Relaxed structures: P-6m2 TaN(10-11) on P63/mmc Mg(0001)

6 cells of TaN(10-11) on 8 of Mg(0001), with [1-543] along [5-4-10]; the film is strained by +2.0% and −0.7% in the plane and −0.2% along its normal. The learned potential PET-MAD placed the film on the substrate, for up to three pairs of terminations. DFT then relaxed up to 6 Å on each side of the interface, with the rest of the substrate held and the rest of the film rigid, and the same atoms of each slab alone.

The interface (40 Mg, 42 N and 42 Ta atoms), relaxed in r2SCAN+rVV10:
124
Lattice="-1.5709 8.1625 0 -7.8544 -2.7208 0 0 0 38.4" pbc="T T F"
Mg -6.283 -1.814 6.982
Mg -7.854 0.907 6.982
Mg -4.713 0.907 6.982
Mg -1.571 0.907 6.982
Mg -6.283 3.628 6.982
Mg -3.142 3.628 6.982
Mg -4.713 6.349 6.982
Mg -1.571 6.349 6.982
Mg -7.853 -0.908 9.599
Mg -4.711 -0.908 9.599
Mg -6.282 1.813 9.599
Mg -3.14 1.813 9.599
Mg -7.853 4.534 9.599
Mg -4.711 4.534 9.599
Mg -1.57 4.534 9.599
Mg -3.14 7.255 9.599
Mg -6.283 -1.814 12.196
Mg -7.854 0.907 12.196
Mg -4.713 0.907 12.196
Mg -1.571 0.907 12.196
Mg -6.283 3.628 12.196
Mg -3.142 3.628 12.196
Mg -4.713 6.349 12.196
Mg -1.571 6.349 12.196
Mg -7.858 -0.873 14.74
Mg -3.167 1.801 14.694
Mg -4.739 4.531 14.726
Mg -1.607 4.556 14.717
Mg -3.178 7.257 14.696
Mg -4.704 -0.894 14.813
Mg -7.83 4.557 14.8
Mg -6.245 1.825 14.872
Mg -1.602 0.9 17.174
Mg -3.209 3.53 17.213
Mg -1.639 6.416 17.221
Mg -8.001 1.025 17.312
Mg -4.668 6.228 17.386
Mg -6.399 -1.663 17.452
Mg -6.3 3.568 17.737
Mg -4.529 0.793 17.752
Ta -4.73 -1.594 19.895
Ta -0.777 -0.248 19.859
Ta -6.601 0.649 19.895
Ta -2.57 2.072 19.862
Ta -8.42 2.906 19.89
Ta -4.413 4.349 19.893
N -4.328 0.656 20.194
N -6.168 2.927 20.21
N -0.408 1.985 20.307
N -2.227 4.265 20.31
N -8.006 5.165 20.278
N -4.056 6.543 20.27
Ta -3.043 -0.181 21.739
Ta -4.873 2.082 21.726
Ta -6.975 -1.565 21.773
Ta -0.952 3.428 21.788
Ta -6.71 4.339 21.75
Ta -2.782 5.709 21.777
N -4.76 -1.613 22.073
N -0.837 -0.257 22.077
N -6.588 0.654 22.072
N -2.67 2.011 22.071
N -8.423 2.918 22.083
N -4.499 4.28 22.076
Ta -5.278 -0.149 23.665
Ta -1.359 1.204 23.674
Ta -7.109 2.116 23.67
Ta -3.193 3.472 23.673
Ta -8.946 4.381 23.675
Ta -5.022 5.745 23.67
N -7.007 -1.584 23.985
N -3.083 -0.222 23.976
N -4.914 2.044 23.972
N -0.987 3.404 23.99
N -6.745 4.311 23.979
N -2.821 5.672 23.987
Ta -7.522 -0.117 25.565
Ta -3.595 1.244 25.565
Ta -5.427 3.511 25.565
Ta -1.5 4.871 25.565
Ta -7.26 5.778 25.565
Ta -3.333 7.139 25.565
N -5.319 -0.185 25.882
N -1.392 1.175 25.882
N -7.152 2.082 25.882
N -3.225 3.443 25.882
N -8.985 4.35 25.882
N -5.057 5.71 25.882
Ta -4.004 -0.985 27.461
Ta -0.076 0.375 27.461
Ta -5.836 1.282 27.461
Ta -1.909 2.642 27.461
Ta -7.669 3.549 27.461
Ta -3.742 4.91 27.461
N -7.573 -0.16 27.744
N -3.646 1.201 27.744
N -5.479 3.468 27.744
N -1.552 4.828 27.744
N -7.311 5.735 27.744
N -3.384 7.096 27.744
Ta -6.252 -0.955 29.36
Ta -2.325 0.405 29.36
Ta -8.085 1.312 29.36
Ta -4.158 2.672 29.36
Ta -5.991 4.94 29.36
Ta -2.063 6.3 29.36
N -4.047 -1.023 29.66
N -0.12 0.337 29.66
N -5.88 1.244 29.66
N -1.953 2.605 29.66
N -7.713 3.512 29.66
N -3.785 4.872 29.66
Ta -4.511 0.496 31.227
Ta -0.584 1.856 31.227
Ta -6.344 2.763 31.227
Ta -2.417 4.123 31.227
Ta -8.177 5.03 31.227
Ta -4.25 6.391 31.227
N -6.362 -1.05 31.47
N -2.435 0.311 31.47
N -8.195 1.218 31.47
N -4.268 2.578 31.47
N -6.101 4.846 31.47
N -2.173 6.206 31.47

The strained slab of P-6m2 TaN(10-11) alone (42 N and 42 Ta atoms), relaxed in r2SCAN+rVV10:
84
Lattice="-1.5709 8.1625 0 -7.8544 -2.7208 0 0 0 25.6" pbc="T T F"
Ta -4.745 -1.593 6.993
Ta -0.818 -0.233 6.993
Ta -6.578 0.674 6.993
Ta -2.65 2.034 6.993
Ta -8.41 2.941 6.993
Ta -4.483 4.302 6.993
N -4.347 0.642 7.326
N -0.419 2.002 7.326
N -6.179 2.909 7.325
N -2.252 4.27 7.326
N -8.012 5.177 7.326
N -4.085 6.537 7.326
Ta -6.989 -1.551 8.852
Ta -3.061 -0.19 8.852
Ta -4.894 2.077 8.852
Ta -0.967 3.437 8.852
Ta -6.727 4.344 8.852
Ta -2.8 5.705 8.852
N -4.778 -1.615 9.14
N -0.851 -0.255 9.141
N -6.611 0.652 9.14
N -2.684 2.012 9.14
N -8.443 2.919 9.14
N -4.516 4.28 9.14
Ta -5.304 -0.157 10.756
Ta -1.376 1.203 10.756
Ta -7.136 2.11 10.756
Ta -3.209 3.47 10.756
Ta -8.969 4.377 10.756
Ta -5.042 5.738 10.756
N -7.027 -1.584 11.067
N -3.099 -0.224 11.067
N -4.932 2.043 11.067
N -1.005 3.404 11.067
N -6.765 4.311 11.067
N -2.838 5.671 11.067
Ta -7.54 -0.119 12.65
Ta -3.613 1.242 12.65
Ta -5.446 3.509 12.65
Ta -1.519 4.869 12.65
Ta -7.279 5.776 12.65
Ta -3.352 7.137 12.65
N -5.338 -0.187 12.967
N -1.411 1.173 12.967
N -7.171 2.08 12.967
N -3.244 3.441 12.967
N -9.003 4.348 12.967
N -5.076 5.708 12.967
Ta -4.022 -0.987 14.546
Ta -0.095 0.373 14.546
Ta -5.855 1.28 14.546
Ta -1.928 2.64 14.546
Ta -7.688 3.547 14.546
Ta -3.761 4.908 14.546
N -7.592 -0.162 14.83
N -3.665 1.199 14.83
N -5.497 3.466 14.83
N -1.57 4.826 14.83
N -7.33 5.733 14.83
N -3.403 7.094 14.83
Ta -6.271 -0.957 16.445
Ta -2.344 0.403 16.445
Ta -8.104 1.31 16.445
Ta -4.177 2.67 16.445
Ta -6.009 4.938 16.445
Ta -2.082 6.298 16.445
N -4.066 -1.025 16.745
N -0.139 0.335 16.745
N -5.899 1.242 16.745
N -1.972 2.603 16.745
N -7.731 3.51 16.745
N -3.804 4.87 16.745
Ta -4.53 0.494 18.312
Ta -0.603 1.854 18.312
Ta -6.363 2.761 18.312
Ta -2.436 4.121 18.312
Ta -8.196 5.028 18.312
Ta -4.268 6.389 18.312
N -6.381 -1.052 18.556
N -2.454 0.309 18.556
N -8.214 1.216 18.556
N -4.287 2.576 18.556
N -6.119 4.844 18.556
N -2.192 6.204 18.556
